Relaxed structures: amorphous Y0.5Zr0.5O1.07N0.46 on 4H-SiC

The learned potential PET-MAD made the insulator by melting and quenching. DFT then relaxed each cell, the stacks only partly.

A periodic stack with two interfaces, and hydrogen caps where the channel is cut (C120H24N21O47Si120Y19Zr19), relaxed in r2SCAN:
370
Lattice="9.2284 5.328 0 -9.2284 5.328 0 0 0 44.573" pbc="T T T"
Si -1.534 2.622 0.025
Si 1.522 2.606 0.026
Si -4.612 2.667 -0.002
Si -6.158 5.321 0.401
C 0.023 7.089 0.547
C -0.005 1.741 0.646
C -1.529 4.418 0.619
C 1.566 4.416 0.574
C 4.626 4.418 0.597
C -3.07 7.093 0.623
C 3.09 7.101 0.609
C 6.144 7.087 0.622
C -1.54 9.738 0.598
C 1.515 9.77 0.613
C -4.609 4.433 0.652
C -6.144 7.103 0.661
Si -0.006 1.768 2.518
Si -1.532 4.442 2.502
Si 1.54 4.44 2.49
Si 4.622 4.437 2.496
Si -3.066 7.107 2.498
Si 0.005 7.098 2.462
Si 3.076 7.097 2.491
Si 6.148 7.094 2.507
Si -1.541 9.761 2.491
Si 1.524 9.764 2.542
Si 3.079 1.784 2.566
Si -4.607 4.435 2.563
C -1.538 0.888 3.142
C 1.538 0.888 3.142
C -6.152 3.552 3.142
C -3.076 3.552 3.142
C 0 3.552 3.142
C 3.076 3.552 3.142
C 6.152 3.552 3.142
C -4.614 6.216 3.142
C -1.538 6.216 3.142
C 1.538 6.216 3.142
C 4.614 6.216 3.142
C 0 8.88 3.142
Si -1.538 0.888 5.036
Si 1.538 0.888 5.036
Si -6.152 3.552 5.036
Si -3.076 3.552 5.036
Si 0 3.552 5.036
Si 3.076 3.552 5.036
Si 6.152 3.552 5.036
Si -4.614 6.216 5.036
Si -1.538 6.216 5.036
Si 1.538 6.216 5.036
Si 4.614 6.216 5.036
Si 0 8.88 5.036
C -3.076 1.776 5.666
C 0 1.776 5.666
C 3.076 1.776 5.666
C -7.69 4.44 5.666
C -4.614 4.44 5.666
C -1.538 4.44 5.666
C 1.538 4.44 5.666
C 4.614 4.44 5.666
C 7.69 4.44 5.666
C -3.076 7.104 5.666
C 0 7.104 5.666
C 3.076 7.104 5.666
Si -3.076 1.776 7.554
Si 0 1.776 7.554
Si 3.076 1.776 7.554
Si -7.69 4.44 7.554
Si -4.614 4.44 7.554
Si -1.538 4.44 7.554
Si 1.538 4.44 7.554
Si 4.614 4.44 7.554
Si 7.69 4.44 7.554
Si -3.076 7.104 7.554
Si 0 7.104 7.554
Si 3.076 7.104 7.554
C 0 0 8.178
C -4.614 2.664 8.178
C -1.538 2.664 8.178
C 1.538 2.664 8.178
C 4.614 2.664 8.178
C -6.152 5.328 8.178
C -3.076 5.328 8.178
C 0 5.328 8.178
C 3.076 5.328 8.178
C 6.152 5.328 8.178
C -1.538 7.992 8.178
C 1.538 7.992 8.178
Si 0 0 10.071
Si -4.614 2.664 10.071
Si -1.538 2.664 10.071
Si 1.538 2.664 10.071
Si 4.614 2.664 10.071
Si -6.152 5.328 10.071
Si -3.076 5.328 10.071
Si 0 5.328 10.071
Si 3.076 5.328 10.071
Si 6.152 5.328 10.071
Si -1.538 7.992 10.071
Si 1.538 7.992 10.071
C -3.076 1.776 10.702
C 0 1.776 10.702
C 3.076 1.776 10.702
C -7.69 4.44 10.702
C -4.614 4.44 10.702
C -1.538 4.44 10.702
C 1.538 4.44 10.702
C 4.614 4.44 10.702
C 7.69 4.44 10.702
C -3.076 7.104 10.702
C 0 7.104 10.702
C 3.076 7.104 10.702
H -3.076 1.776 11.772
H 0 1.776 11.772
H 3.076 1.776 11.772
H -7.69 4.44 11.772
H -4.614 4.44 11.772
H -1.538 4.44 11.772
H 1.538 4.44 11.772
H 4.614 4.44 11.772
H 7.69 4.44 11.772
H -3.076 7.104 11.772
H 0 7.104 11.772
H 3.076 7.104 11.772
H -3.076 1.776 15.632
H 0 1.776 15.632
H 3.076 1.776 15.632
H -7.69 4.44 15.632
H -4.614 4.44 15.632
H -1.538 4.44 15.632
H 1.538 4.44 15.632
H 4.614 4.44 15.632
H 7.69 4.44 15.632
H -3.076 7.104 15.632
H 0 7.104 15.632
H 3.076 7.104 15.632
C -3.076 1.776 16.702
C 0 1.776 16.702
C 3.076 1.776 16.702
C -7.69 4.44 16.702
C -4.614 4.44 16.702
C -1.538 4.44 16.702
C 1.538 4.44 16.702
C 4.614 4.44 16.702
C 7.69 4.44 16.702
C -3.076 7.104 16.702
C 0 7.104 16.702
C 3.076 7.104 16.702
Si 0 0 17.333
Si -4.614 2.664 17.333
Si -1.538 2.664 17.333
Si 1.538 2.664 17.333
Si 4.614 2.664 17.333
Si -6.152 5.328 17.333
Si -3.076 5.328 17.333
Si 0 5.328 17.333
Si 3.076 5.328 17.333
Si 6.152 5.328 17.333
Si -1.538 7.992 17.333
Si 1.538 7.992 17.333
C 0 0 19.227
C -4.614 2.664 19.227
C -1.538 2.664 19.227
C 1.538 2.664 19.227
C 4.614 2.664 19.227
C -6.152 5.328 19.227
C -3.076 5.328 19.227
C 0 5.328 19.227
C 3.076 5.328 19.227
C 6.152 5.328 19.227
C -1.538 7.992 19.227
C 1.538 7.992 19.227
Si -3.076 1.776 19.85
Si 0 1.776 19.85
Si 3.076 1.776 19.85
Si -7.69 4.44 19.85
Si -4.614 4.44 19.85
Si -1.538 4.44 19.85
Si 1.538 4.44 19.85
Si 4.614 4.44 19.85
Si 7.69 4.44 19.85
Si -3.076 7.104 19.85
Si 0 7.104 19.85
Si 3.076 7.104 19.85
C -3.076 1.776 21.738
C 0 1.776 21.738
C 3.076 1.776 21.738
C -7.69 4.44 21.738
C -4.614 4.44 21.738
C -1.538 4.44 21.738
C 1.538 4.44 21.738
C 4.614 4.44 21.738
C 7.69 4.44 21.738
C -3.076 7.104 21.738
C 0 7.104 21.738
C 3.076 7.104 21.738
Si -1.538 0.888 22.369
Si 1.538 0.888 22.369
Si -6.152 3.552 22.369
Si -3.076 3.552 22.369
Si 0 3.552 22.369
Si 3.076 3.552 22.369
Si 6.152 3.552 22.369
Si -4.614 6.216 22.369
Si -1.538 6.216 22.369
Si 1.538 6.216 22.369
Si 4.614 6.216 22.369
Si 0 8.88 22.369
C -1.538 0.888 24.262
C 1.538 0.888 24.262
C -6.152 3.552 24.262
C -3.076 3.552 24.262
C 0 3.552 24.262
C 3.076 3.552 24.262
C 6.152 3.552 24.262
C -4.614 6.216 24.262
C -1.538 6.216 24.262
C 1.538 6.216 24.262
C 4.614 6.216 24.262
C 0 8.88 24.262
Si 7.681 4.439 24.847
Si -3.082 1.782 24.893
Si 0.001 1.791 24.894
Si 3.088 1.784 24.941
Si -4.617 4.44 24.883
Si -1.546 4.439 24.889
Si 1.54 4.438 24.931
Si 4.609 4.441 24.922
Si -3.075 7.114 24.892
Si 0.008 7.09 24.901
Si 3.069 7.099 24.895
Si 1.543 9.76 24.872
C -4.631 4.437 26.742
C -1.574 4.441 26.747
C 7.675 4.46 26.739
C -3.088 1.789 26.772
C 1.522 4.439 26.823
C 4.609 4.463 26.823
C -6.129 7.115 26.839
C 0.022 7.085 26.777
C 3.059 7.115 26.776
C -3.054 7.154 26.756
C 1.533 9.762 26.806
C -0.006 1.816 26.898
Si -0.009 0.01 27.071
Si -3.108 5.37 27.305
Si 3.051 5.348 27.427
Si 6.15 5.363 27.415
Si -1.481 7.997 27.373
Si 1.527 7.971 27.444
Si 4.598 7.998 27.365
Si -1.616 2.715 27.468
Si -6.132 5.334 27.471
Si -0.061 5.301 27.47
Si -4.57 8.013 27.52
Si 1.602 2.689 27.569
O -3.241 5.493 28.901
O 6.282 5.412 29.043
O 4.538 7.88 29.015
O -1.272 8.195 28.951
O -1.75 2.767 29.11
N -6.136 5.145 29.136
N -0.278 5.23 29.147
O 2.991 5.388 29.093
O 1.627 7.939 29.115
N 4.767 2.769 29.244
N 1.695 2.745 29.286
Zr 3.19 3.724 30.328
Zr 3.103 8.843 30.318
Zr -1.947 5 30.404
Y -2.596 8.8 30.412
Y -4.73 6.181 30.522
Y 1.133 6.151 30.482
Y -0.111 2.51 30.571
Zr 5.44 6.742 30.572
O -3.763 4.077 31.068
O 5.029 4.799 31.247
O -2.001 1.471 31.528
N -2.466 6.717 31.539
N 3.77 7.353 31.685
O 3.662 2.302 32.01
N -0.631 4.477 31.981
O -6.177 4.869 31.984
N 2.29 4.722 32.053
O 0.493 7.316 32.262
O 0.566 1.792 32.567
Zr -1.167 6.357 33.136
Y -4.259 4 33.213
Y 4.497 3.998 33.218
Y 2.344 6.796 33.323
Zr 0.91 3.847 33.374
Zr -6.689 6.279 33.434
Zr -1.533 1.304 33.52
O 6.745 4.759 33.507
N -3.176 2.281 34.287
O -2.527 5.144 34.391
O 0.616 5.597 34.448
N -5.204 5.568 34.62
O -0.522 2.896 34.664
O 3.642 5.407 34.673
N 2.303 2.799 34.778
O -7.906 5.305 34.777
N -1.357 7.574 34.985
O 3.328 8.016 35.001
O 5.228 3.372 35.36
Zr -2.047 9.366 35.423
O 7.997 5.903 35.499
Zr 4.79 6.835 35.623
Y -2.031 3.639 35.905
Y -3.666 6.522 35.852
Y 0.587 1.606 36.059
Y -6.481 4.435 36.162
Zr 3.209 3.925 36.255
Y 0.018 6.59 36.363
O -3.525 2.541 37.236
O 4.394 5.441 37.231
O 1.588 4.904 37.293
N -1.728 5.386 37.499
O -4.809 5.209 37.555
N 1.308 8.106 37.634
O -0.738 2.525 37.747
O -7.685 5.726 37.664
N -1.822 9.539 37.712
N 4.083 2.696 37.76
Zr 5.545 4.019 38.537
Y 2.779 6.598 38.59
Zr 0.254 9.548 38.608
Zr -2.353 1.685 38.803
Y 0.008 4.375 38.802
Zr -3.271 4.93 38.916
Zr -6.109 6.526 38.941
O 5.272 5.821 39.565
N -2.838 3.199 40.049
O 2.239 2.566 40.12
O 1.453 5.663 40.09
O -7.5 5.154 40.178
O 8.044 5.922 40.172
N -4.66 5.843 40.269
O 3.399 7.725 40.313
O -0.351 8.666 40.321
O -1.84 5.783 40.446
O -3.222 8.726 40.489
O -0.075 3.458 40.793
Y 0.55 1.371 41.264
Y -6.061 4.069 41.497
Y 1.942 4.108 41.607
Y 4.73 6.496 41.583
Zr -3.434 6.883 41.607
Y 0.294 7.047 41.567
Zr -1.691 9.624 41.571
Zr -1.838 4.06 41.698
N -1.611 7.944 42.743
N 1.7 8.209 42.776
O -4.577 2.818 42.942
O 0.042 5.169 42.87
N -3.121 5.266 42.869
O 6.177 5.331 42.889
O 9.073 5.291 42.879
O 3.238 5.375 42.88
O -4.692 7.838 42.927
O 1.565 2.432 42.984
O -1.505 2.53 42.975
Si 1.584 8.006 44.428
Si 0.012 5.293 44.532
Si 3.119 5.337 44.539
Si 9.189 5.312 44.523
Si -4.599 7.961 44.546
Si -1.54 7.955 44.466
Si -3.064 5.327 44.55
Si 6.163 5.308 44.55

A periodic stack with two interfaces, and hydrogen caps where the channel is cut (C120H24N21O47Si120Y19Zr19), relaxed in r2SCAN:
370
Lattice="9.2284 5.328 0 -9.2284 5.328 0 0 0 44.754" pbc="T T T"
Si -1.561 2.658 0.008
Si -6.188 5.331 0.026
Si -3.085 5.343 0.002
Si -0.022 5.308 -0.003
Si 6.151 5.332 0.049
Si 1.512 2.63 0.105
C -4.632 4.427 0.583
C -1.56 4.437 0.614
C 1.532 4.427 0.621
C 4.61 4.435 0.612
C -6.14 7.106 0.626
C -3.078 7.098 0.648
C -0.009 7.098 0.584
C 3.051 7.077 0.59
C 6.125 7.105 0.628
C -1.55 9.754 0.62
C 1.515 9.753 0.604
C -0.027 1.769 0.666
Si -0.008 1.772 2.53
Si -4.617 4.434 2.497
Si -1.542 4.439 2.508
Si 1.54 4.441 2.514
Si 4.612 4.439 2.509
Si -6.145 7.104 2.521
Si -3.075 7.104 2.521
Si 0 7.104 2.494
Si 3.07 7.096 2.493
Si 6.145 7.105 2.513
Si -1.538 9.764 2.51
Si 1.532 9.762 2.5
C -1.538 0.888 3.142
C 1.538 0.888 3.142
C -6.152 3.552 3.142
C -3.076 3.552 3.142
C 0 3.552 3.142
C 3.076 3.552 3.142
C 6.152 3.552 3.142
C -4.614 6.216 3.142
C -1.538 6.216 3.142
C 1.538 6.216 3.142
C 4.614 6.216 3.142
C 0 8.88 3.142
Si -1.538 0.888 5.036
Si 1.538 0.888 5.036
Si -6.152 3.552 5.036
Si -3.076 3.552 5.036
Si 0 3.552 5.036
Si 3.076 3.552 5.036
Si 6.152 3.552 5.036
Si -4.614 6.216 5.036
Si -1.538 6.216 5.036
Si 1.538 6.216 5.036
Si 4.614 6.216 5.036
Si 0 8.88 5.036
C -3.076 1.776 5.666
C 0 1.776 5.666
C 3.076 1.776 5.666
C -7.69 4.44 5.666
C -4.614 4.44 5.666
C -1.538 4.44 5.666
C 1.538 4.44 5.666
C 4.614 4.44 5.666
C 7.69 4.44 5.666
C -3.076 7.104 5.666
C 0 7.104 5.666
C 3.076 7.104 5.666
Si -3.076 1.776 7.554
Si 0 1.776 7.554
Si 3.076 1.776 7.554
Si -7.69 4.44 7.554
Si -4.614 4.44 7.554
Si -1.538 4.44 7.554
Si 1.538 4.44 7.554
Si 4.614 4.44 7.554
Si 7.69 4.44 7.554
Si -3.076 7.104 7.554
Si 0 7.104 7.554
Si 3.076 7.104 7.554
C 0 0 8.178
C -4.614 2.664 8.178
C -1.538 2.664 8.178
C 1.538 2.664 8.178
C 4.614 2.664 8.178
C -6.152 5.328 8.178
C -3.076 5.328 8.178
C 0 5.328 8.178
C 3.076 5.328 8.178
C 6.152 5.328 8.178
C -1.538 7.992 8.178
C 1.538 7.992 8.178
Si 0 0 10.071
Si -4.614 2.664 10.071
Si -1.538 2.664 10.071
Si 1.538 2.664 10.071
Si 4.614 2.664 10.071
Si -6.152 5.328 10.071
Si -3.076 5.328 10.071
Si 0 5.328 10.071
Si 3.076 5.328 10.071
Si 6.152 5.328 10.071
Si -1.538 7.992 10.071
Si 1.538 7.992 10.071
C -3.076 1.776 10.702
C 0 1.776 10.702
C 3.076 1.776 10.702
C -7.69 4.44 10.702
C -4.614 4.44 10.702
C -1.538 4.44 10.702
C 1.538 4.44 10.702
C 4.614 4.44 10.702
C 7.69 4.44 10.702
C -3.076 7.104 10.702
C 0 7.104 10.702
C 3.076 7.104 10.702
H -3.076 1.776 11.772
H 0 1.776 11.772
H 3.076 1.776 11.772
H -7.69 4.44 11.772
H -4.614 4.44 11.772
H -1.538 4.44 11.772
H 1.538 4.44 11.772
H 4.614 4.44 11.772
H 7.69 4.44 11.772
H -3.076 7.104 11.772
H 0 7.104 11.772
H 3.076 7.104 11.772
H -3.076 1.776 15.632
H 0 1.776 15.632
H 3.076 1.776 15.632
H -7.69 4.44 15.632
H -4.614 4.44 15.632
H -1.538 4.44 15.632
H 1.538 4.44 15.632
H 4.614 4.44 15.632
H 7.69 4.44 15.632
H -3.076 7.104 15.632
H 0 7.104 15.632
H 3.076 7.104 15.632
C -3.076 1.776 16.702
C 0 1.776 16.702
C 3.076 1.776 16.702
C -7.69 4.44 16.702
C -4.614 4.44 16.702
C -1.538 4.44 16.702
C 1.538 4.44 16.702
C 4.614 4.44 16.702
C 7.69 4.44 16.702
C -3.076 7.104 16.702
C 0 7.104 16.702
C 3.076 7.104 16.702
Si 0 0 17.333
Si -4.614 2.664 17.333
Si -1.538 2.664 17.333
Si 1.538 2.664 17.333
Si 4.614 2.664 17.333
Si -6.152 5.328 17.333
Si -3.076 5.328 17.333
Si 0 5.328 17.333
Si 3.076 5.328 17.333
Si 6.152 5.328 17.333
Si -1.538 7.992 17.333
Si 1.538 7.992 17.333
C 0 0 19.227
C -4.614 2.664 19.227
C -1.538 2.664 19.227
C 1.538 2.664 19.227
C 4.614 2.664 19.227
C -6.152 5.328 19.227
C -3.076 5.328 19.227
C 0 5.328 19.227
C 3.076 5.328 19.227
C 6.152 5.328 19.227
C -1.538 7.992 19.227
C 1.538 7.992 19.227
Si -3.076 1.776 19.85
Si 0 1.776 19.85
Si 3.076 1.776 19.85
Si -7.69 4.44 19.85
Si -4.614 4.44 19.85
Si -1.538 4.44 19.85
Si 1.538 4.44 19.85
Si 4.614 4.44 19.85
Si 7.69 4.44 19.85
Si -3.076 7.104 19.85
Si 0 7.104 19.85
Si 3.076 7.104 19.85
C -3.076 1.776 21.738
C 0 1.776 21.738
C 3.076 1.776 21.738
C -7.69 4.44 21.738
C -4.614 4.44 21.738
C -1.538 4.44 21.738
C 1.538 4.44 21.738
C 4.614 4.44 21.738
C 7.69 4.44 21.738
C -3.076 7.104 21.738
C 0 7.104 21.738
C 3.076 7.104 21.738
Si -1.538 0.888 22.369
Si 1.538 0.888 22.369
Si -6.152 3.552 22.369
Si -3.076 3.552 22.369
Si 0 3.552 22.369
Si 3.076 3.552 22.369
Si 6.152 3.552 22.369
Si -4.614 6.216 22.369
Si -1.538 6.216 22.369
Si 1.538 6.216 22.369
Si 4.614 6.216 22.369
Si 0 8.88 22.369
C -1.538 0.888 24.262
C 1.538 0.888 24.262
C -6.152 3.552 24.262
C -3.076 3.552 24.262
C 0 3.552 24.262
C 3.076 3.552 24.262
C 6.152 3.552 24.262
C -4.614 6.216 24.262
C -1.538 6.216 24.262
C 1.538 6.216 24.262
C 4.614 6.216 24.262
C 0 8.88 24.262
Si -3.079 7.097 24.812
Si -3.069 1.776 24.897
Si 0.005 1.778 24.942
Si 3.064 1.769 24.887
Si -4.611 4.434 24.937
Si -1.538 4.423 24.913
Si 1.534 4.436 24.916
Si -7.67 4.451 24.942
Si 4.603 4.453 24.871
Si 7.698 4.452 24.863
Si 0.016 7.106 24.864
Si 3.078 7.111 24.913
C -3.071 7.115 26.733
C 0.011 1.774 26.828
C 3.069 1.774 26.802
C -1.527 4.431 26.797
C 1.545 4.449 26.783
C -7.646 4.475 26.829
C -4.579 4.451 26.82
C 4.6 4.469 26.829
C 7.699 4.453 26.779
C 0.034 7.115 26.799
C 3.093 7.119 26.784
C 6.175 7.085 26.759
Si -1.514 8.001 27.047
Si 4.597 2.673 27.057
Si -1.533 2.637 27.437
Si -4.569 2.656 27.447
Si 0.012 5.309 27.399
Si 6.166 5.338 27.418
Si 1.599 8.048 27.442
Si -9.19 5.327 27.54
Si -3.043 5.337 27.479
Si 3.022 5.376 27.477
Si 1.526 2.69 27.551
Si -6.08 5.346 27.579
O 0.029 5.388 29.013
O -1.659 2.61 29.099
O 6.19 5.262 29.052
O 2.964 5.409 29.107
N -2.89 5.659 29.115
N 4.785 7.873 29.124
O 1.67 8.014 29.069
N 1.607 2.695 29.212
N -0.068 10.499 29.194
N -5.944 5.455 29.286
Zr 6.102 6.975 30.313
Y -5.932 3.482 30.439
Y -1.386 4.433 30.414
Y 1.365 0.921 30.521
Y 3.127 3.677 30.453
Y 1.186 6.449 30.545
Y -1.39 9.364 30.466
Zr -4.194 6.154 30.585
O -0.634 7.505 31.147
N -4.175 8.105 31.217
O 6.437 5.29 31.639
O 4.837 7.793 31.842
O 0.152 5.091 31.887
N -2.849 5.379 31.899
O -1.751 2.519 31.997
N -6.14 5.138 32.091
O 3.214 5.084 32.119
O 2.04 2.453 32.216
O 2.107 7.778 32.159
N -0.061 10.415 32.252
Zr 5.305 3.944 32.971
Y -1.308 6.635 33.017
Zr 7.636 6.159 33.129
Zr 1.402 9.437 33.232
Zr 3.719 6.706 33.253
Y -3.288 3.99 33.411
Y 1.254 4.086 33.4
Zr -5.926 6.518 33.563
O -2.306 8.514 33.88
N 5.475 5.862 33.995
O 3.946 3.113 34.254
O -1.29 4.747 34.309
O -4.331 5.63 34.569
O 2.363 5.694 34.6
O 0.405 8.212 34.619
O 3.921 8.182 34.771
N -7.07 5.394 34.88
N -1.163 0.763 35.227
N 1.088 3.117 35.505
Y -1.287 9.198 35.821
Y 3.104 4.024 36.012
Y 1.888 7.308 36.013
Zr 0.678 1.186 36.087
Y 5.633 6.915 36.068
Zr -5.29 4.655 36.175
Y -0.772 4.257 36.356
O -3.29 3.798 36.628
O 0.318 6.15 36.929
O 4.028 5.77 37.002
N 3.049 8.59 37.42
N 0.296 9.905 37.505
O 6.689 4.199 37.664
O -5.96 5.909 37.761
N -0.155 2.049 37.876
O 3.688 3.399 38.028
O 6.194 6.684 38.239
O -1.182 4.611 38.584
Zr -7.221 4.315 38.724
Zr 5.006 4.93 38.664
Zr 8.104 5.636 38.68
Y -3.22 3.51 38.984
Y -0.1 6.536 39.042
Zr -5.724 7.3 39.428
Zr 0.028 3.189 39.498
O 1.384 8.07 40.052
O -4.849 2.972 40.317
O 3.779 5.351 40.312
N 0.015 0.241 40.44
O -1.626 2.547 40.385
O 0.835 5.136 40.352
O -6.307 5.436 40.448
O -3.355 5.384 40.405
O -1.354 7.557 40.443
O 6.425 5.207 40.512
N -4.211 8.139 40.463
N 1.853 2.658 40.574
Y 2.967 7.096 41.354
Zr -2.862 6.948 41.553
Y -0.047 8.772 41.703
Zr 1.559 0.935 41.773
Zr -1.643 1.034 41.844
Zr 4.85 4.406 41.792
Y -4.681 4.442 41.874
Zr 1.46 4.293 42.076
N 3.099 5.186 42.928
N -0.079 0.08 43.006
O 1.541 7.973 43.024
O -1.602 2.574 43.14
O 0.029 5.208 43.118
O -6.264 5.402 43.128
O 6.171 5.367 43.133
O -3.135 5.459 43.116
O -1.607 7.948 43.086
O 4.461 7.928 43.072
O -4.407 8.037 43.095
O 1.478 2.552 43.202
Si 3.075 5.3 44.689
Si 9.2 5.338 44.724
Si -4.582 7.988 44.742
Si -1.561 7.977 44.74
Si 1.533 7.977 44.687
Si 4.576 7.957 44.71
